Relaxed surfaces of Sb2Zn4O9 (P-3c1)

Miller indices refer to the conventional cell with roughly a = 5.2 Å, c = 14.1 Å. A slab's termination, or an adsorbate's site, needn't be the most stable one. Unless it was free, the lattice is the bulk crystal's, which may come from another functional.

A (0001) slab (18 O, 4 Sb and 8 Zn atoms), relaxed in r2SCAN:
30
Lattice="5.2057 0 0 -2.6028 4.5082 0 0 0 27.6928" pbc="T T F"
Zn 0 3.005 7.782
O 1.697 0.12 8.006
O 4.253 1.41 8.006
O 1.858 2.978 8.006
Sb 0 0 8.887
Zn 2.603 1.503 9.278
O 3.712 0.007 10.338
O 0.753 1.29 10.338
O 3.344 3.211 10.338
Zn 0 3.005 11.224
Sb 0 0 11.831
O -0.765 1.577 12.651
O 1.62 3.057 12.651
O -0.855 4.382 12.651
Zn 2.603 1.503 13.53
Zn 0 3.005 14.163
O 3.458 0.126 15.041
O 0.983 1.451 15.041
O 3.368 2.932 15.041
Sb 0 0 15.862
Zn 2.603 1.503 16.469
O -0.741 1.297 17.355
O 1.85 3.218 17.355
O -1.109 4.501 17.355
Zn 0 3.005 18.415
Sb 0 0 18.805
O 0.745 1.53 19.687
O -1.65 3.098 19.687
O 0.906 4.388 19.687
Zn 2.603 1.503 19.911
